Relaxed surfaces of ScTiHf8N12 (C2/m)

Miller indices refer to the conventional cell with roughly a = 5.4 Å, b = 9.4 Å, c = 10.8 Å, beta = 109.1°. A slab's termination, or an adsorbate's site, needn't be the most stable one. Unless it was free, the lattice is the bulk crystal's, which may come from another functional.

A (132) slab (40 Hf, 60 N, 5 Sc and 5 Ti atoms), relaxed in LDA:
110
Lattice="9.3556 0 0 -3.0002 12.4392 0 0 0 24.0641" pbc="T T F"
N 0.055 9.289 7.366
N 6.303 3.156 7.481
N 6.249 0.043 7.616
Hf 1.56 4.589 7.635
Hf 4.779 10.749 7.608
N 6.215 12.313 7.579
Hf 4.679 1.62 7.701
Hf 7.876 1.555 7.686
N 3.288 3.24 7.677
N -0.148 3.251 7.702
Hf 4.73 4.791 7.722
N 3.057 6.125 7.677
N 6.481 6.076 7.692
N 0.073 6.214 7.658
Hf -1.465 7.81 7.714
Hf 1.699 7.781 7.711
N 3.094 9.385 7.698
N 6.454 9.413 7.669
Sc 1.623 10.847 7.674
Hf -1.43 10.96 7.666
N 0.222 12.383 7.672
Ti 7.728 4.572 7.88
N 4.76 10.848 9.641
N 4.628 1.519 9.743
N 7.883 1.508 9.742
N 1.591 4.652 9.67
N -1.499 10.941 9.746
N 7.873 4.701 9.833
N 4.643 4.761 9.785
Hf 6.227 6.237 9.834
N -1.524 7.736 9.785
N 1.705 7.711 9.759
N 1.725 10.95 9.832
Sc -2.996 12.427 9.84
Hf 0.08 12.419 9.789
Hf 6.258 0.009 9.852
N 1.582 1.594 9.946
Hf 0.044 3.084 9.871
Hf 3.143 3.147 9.875
Hf 0.083 6.258 9.882
Ti 3.234 6.282 9.895
N 4.732 7.768 9.919
Hf 3.203 9.305 9.864
Hf 6.321 9.302 9.868
N 0.101 12.415 11.946
N 0.063 0.045 12.035
N 6.162 0.019 12.014
Sc 4.679 1.55 12.032
Hf 7.743 1.529 11.969
N -0.061 3.054 12.029
Hf 4.705 4.666 12.037
Hf 7.825 4.692 12.036
N 6.318 6.238 11.978
N -0.029 6.263 12.035
N 3.219 6.261 11.989
Hf 1.583 7.724 11.959
Ti -1.499 7.769 12.032
N 6.387 9.275 12.029
Hf -1.467 10.847 12.029
Hf 1.652 10.873 12.027
Hf 1.615 1.571 12.095
N 3.196 3.081 12.05
N 6.256 3.124 12.118
Hf 4.775 7.815 12.105
N 0.04 9.301 12.087
N 3.139 9.278 12.075
N 7.775 1.506 14.118
N 1.625 7.771 14.145
Hf 9.313 0.016 14.193
Sc -0.002 3.112 14.224
Hf 3.1 3.091 14.212
N 4.632 4.589 14.233
Hf 0.036 6.237 14.196
Hf 3.155 6.233 14.2
Hf 0.131 9.302 14.23
Ti 3.123 9.257 14.169
Hf 6.274 9.281 14.183
N -1.516 10.838 14.231
Hf 3.215 12.392 14.189
N 1.475 1.592 14.322
N 4.73 1.581 14.321
Hf 6.277 3.12 14.275
N 7.857 4.597 14.318
N -1.474 7.803 14.279
N 4.652 7.828 14.305
N 1.715 10.778 14.279
N 1.597 4.69 14.423
N 4.766 10.887 14.394
Ti -1.371 10.966 16.184
Hf 1.628 10.748 16.342
Hf 1.482 1.545 16.379
Hf 4.679 1.479 16.363
N 3.108 3.057 16.448
N 6.135 3.156 16.393
Hf 7.787 4.579 16.398
Sc 4.734 4.691 16.39
N -0.097 6.125 16.395
N 3.264 6.154 16.366
Hf -1.533 7.729 16.35
Hf 4.659 7.758 16.353
N 6.284 9.325 16.407
N 3.3 9.414 16.387
N -0.124 9.463 16.372
Hf 4.797 10.95 16.429
N -2.85 12.287 16.362
N 3.07 12.298 16.387
N 0.142 3.226 16.485
Hf 1.578 4.79 16.457
N 0.055 12.383 16.583
N 6.303 6.25 16.699

A (10-2) slab (40 Hf, 60 N, 5 Sc and 5 Ti atoms), relaxed in LDA:
110
Lattice="9.3586 0 0 0 12.5538 0 0 0 24.0303" pbc="T T F"
N 0 3.114 7.388
N 0 9.345 7.406
N 0 0.03 7.644
Sc 4.679 10.961 7.552
Hf 1.618 1.593 7.71
Hf 7.74 1.593 7.71
N 3.001 3.23 7.725
N 6.357 3.23 7.725
Ti 4.679 4.849 7.735
N 3.063 6.136 7.683
N 6.296 6.136 7.683
N 0 6.3 7.674
Hf 1.6 7.847 7.739
Hf 7.759 7.847 7.739
N 2.968 9.472 7.704
N 6.391 9.472 7.704
N 2.955 12.451 7.662
N 6.403 12.451 7.662
Hf 1.524 4.676 7.78
Hf 7.835 4.676 7.78
Hf 1.516 10.938 7.765
Hf 7.842 10.938 7.765
N 4.679 10.964 9.633
N 4.679 4.702 9.657
Sc 0 0.021 9.822
N 1.642 1.528 9.767
N 7.717 1.528 9.767
Hf 3.152 3.146 9.84
Hf 6.206 3.146 9.84
N 1.575 4.785 9.827
N 7.784 4.785 9.827
Ti 0 6.278 9.842
N 1.591 7.777 9.783
N 7.768 7.777 9.783
Hf 3.162 9.4 9.849
Hf 6.196 9.4 9.849
N 1.619 11.036 9.817
N 7.739 11.036 9.817
Hf 3.198 12.549 9.813
Hf 6.161 12.549 9.813
N 4.679 1.587 9.912
Hf 3.199 6.3 9.876
Hf 6.16 6.3 9.876
N 4.679 7.874 9.942
N 0 6.275 11.917
N 0 12.542 11.926
N 3.015 0.058 12.005
N 6.343 0.058 12.005
Hf 1.499 1.578 12.015
Sc 4.679 1.578 12.015
Hf 7.859 1.578 12.015
N 3.015 3.097 12.025
N 6.343 3.097 12.025
Hf 1.548 4.734 12.01
Hf 7.811 4.734 12.01
N 3.07 6.347 12.022
N 6.288 6.347 12.022
Hf 1.483 7.855 12.015
Ti 4.679 7.855 12.015
Hf 7.876 7.855 12.015
N 3.07 9.363 12.008
N 6.288 9.363 12.008
Hf 1.548 10.975 12.021
Hf 7.811 10.975 12.021
N 0 3.167 12.104
N 0 9.435 12.114
N 4.679 1.568 14.118
N 4.679 7.835 14.088
Hf 3.152 0.009 14.19
Hf 6.206 0.009 14.19
Sc 0 3.135 14.208
Hf 3.198 3.161 14.217
Hf 6.161 3.161 14.217
N 1.619 4.673 14.213
N 7.739 4.673 14.213
Hf 3.162 6.309 14.181
Hf 6.196 6.309 14.181
N 1.591 7.932 14.247
N 7.768 7.932 14.247
Ti 0 9.431 14.188
Hf 3.199 9.41 14.154
Hf 6.16 9.41 14.154
N 1.575 10.924 14.203
N 7.784 10.924 14.203
N 1.642 1.627 14.263
N 7.717 1.627 14.263
N 4.679 4.745 14.397
N 4.679 11.007 14.374
Hf 1.618 1.563 16.32
Hf 7.74 1.563 16.32
Hf 1.516 4.772 16.266
Hf 7.842 4.772 16.266
N 2.968 6.238 16.327
N 6.391 6.238 16.327
Hf 1.6 7.862 16.291
Hf 7.759 7.862 16.291
N 3.063 9.573 16.347
N 6.296 9.573 16.347
Ti 4.679 10.86 16.296
Hf 1.524 11.034 16.25
Hf 7.835 11.034 16.25
N 3.001 12.479 16.305
N 6.357 12.479 16.305
N 0 3.125 16.386
N 2.955 3.258 16.368
N 6.403 3.258 16.368
N 0 9.409 16.356
Sc 4.679 4.749 16.478
N 0 0.042 16.642
N 0 6.364 16.624

A (011) slab (24 Hf, 36 N, 3 Sc and 3 Ti atoms), relaxed in LDA:
66
Lattice="5.4009 0 0 1.9338 13.8342 0 0 0 24.7784" pbc="T T F"
N 0.238 0.875 7.671
N 1.201 7.731 7.68
Hf 1.117 2.658 7.997
Hf 2.08 9.514 7.955
N 2.019 4.598 8.234
N 2.903 11.536 8.156
Hf 3.643 13.536 8.431
Hf 2.695 6.609 8.495
N 2.766 1.832 8.648
N 3.732 8.641 8.566
Sc 4.533 10.666 9.076
Ti 3.513 3.786 9.24
N 4.487 5.713 9.303
N 5.469 12.697 9.275
Hf 4.465 0.871 9.412
Hf 5.437 7.729 9.418
N 5.34 2.875 9.7
N 6.359 9.751 9.677
Hf 1.871 11.68 10.044
Hf 0.883 4.767 10.098
N 2.803 13.606 10.29
N 1.824 6.706 10.367
N 2.756 3.923 11
N 3.737 10.867 10.975
Hf 3.687 5.909 11.348
Hf 4.649 12.819 11.311
N 3.7 0.925 11.545
N 4.701 7.812 11.533
Hf 5.503 9.793 11.828
Hf 4.534 2.916 11.861
N 6.446 11.821 12.012
N 5.481 4.954 12.086
Sc 0 0 12.389
Ti 0.967 6.917 12.389
N 1.854 8.88 12.692
N 0.889 2.013 12.766
Hf 2.801 10.919 12.918
Hf 1.831 4.041 12.951
N 2.633 6.022 13.246
N 3.635 12.909 13.233
Hf 3.647 7.926 13.431
Hf 2.685 1.015 13.467
N 3.598 2.967 13.803
N 4.579 9.911 13.778
N 5.511 7.129 14.412
N 4.531 0.228 14.488
Hf 5.463 2.154 14.734
Hf 6.451 9.067 14.68
N 0.976 4.083 15.101
N 1.995 10.959 15.078
Hf 1.898 6.105 15.361
Hf 2.87 12.963 15.366
N 1.866 1.137 15.503
N 2.848 8.121 15.476
Ti 3.821 10.048 15.539
Sc 2.802 3.168 15.702
N 4.569 12.002 16.13
N 3.603 5.193 16.212
Hf 3.691 0.298 16.348
Hf 4.64 7.225 16.283
N 5.315 9.236 16.544
N 4.431 2.298 16.622
Hf 5.255 4.32 16.824
Hf 6.218 11.176 16.781
N 6.134 6.104 17.099
N 7.097 12.959 17.107

A (11-2) slab (24 Hf, 36 N, 3 Sc and 3 Ti atoms), relaxed in LDA with the first 24 atoms held:
66
Lattice="5.4026 0 0 -1.7365 12.0066 0 0 0 26.9081" pbc="T T F"
Ti 4.536 3.528 11.469
Sc 0.967 9.532 11.469
N 0.091 1.677 12.147
N 0.959 4.53 12.154
N 1.966 7.641 12.159
N 2.839 10.545 12.186
Hf 1.893 2.686 12.821
Hf 2.758 5.691 12.78
Hf 3.718 8.692 12.817
Hf -0.818 11.72 12.808
N 3.704 3.794 13.335
N 0.116 9.807 13.379
N -0.882 6.781 13.529
N 2.669 0.787 13.574
Hf 4.48 1.896 14.087
Hf 0.052 4.868 14.1
Hf 0.919 7.897 14.092
Hf 1.879 10.897 14.128
N 1.797 6.043 14.722
N 2.671 8.947 14.749
N 0.012 0.051 14.754
N 0.879 2.905 14.761
Ti 1.837 1.053 15.439
Sc 3.67 7.057 15.439
Sc -1.317 11.899 7.491
N -0.64 10.189 8.219
N 1.9 0.954 8.25
N 2.886 4.009 8.323
N 3.792 7.067 8.368
Hf 3.5 2.233 8.928
Hf 4.427 5.231 8.905
Hf -0.044 8.182 8.891
N 4.65 0.244 9.11
Hf 1.002 11.196 9.051
N 0.933 6.291 9.362
N 1.825 9.283 9.52
N -0.063 3.262 9.565
Hf 1.696 4.436 10.016
Hf 2.651 7.349 10.061
Hf 0.852 1.4 10.171
Hf 3.605 10.385 10.172
N -0.894 8.549 10.725
N 2.673 2.507 10.763
N 3.534 5.375 10.768
N 0.002 11.445 10.793
N 3.652 2.049 16.14
N 1.012 11.195 16.081
N -0.7 5.182 16.16
N 0.156 8.111 16.19
Hf 4.598 0.233 16.71
Hf 1.927 9.224 16.735
Hf 0.162 3.236 16.826
Hf 1.094 6.161 16.917
N 0.986 1.326 17.348
N 2.852 7.36 17.385
N 1.874 4.306 17.544
N 3.556 10.361 17.825
Hf 0.047 11.433 17.836
Hf 2.835 2.411 17.988
Hf 3.781 5.342 18.024
Hf -0.709 8.369 18.026
N 4.417 3.511 18.521
N -0.083 6.582 18.59
N 3.454 0.415 18.704
N 0.923 9.656 18.698
Ti 2.324 10.742 19.225
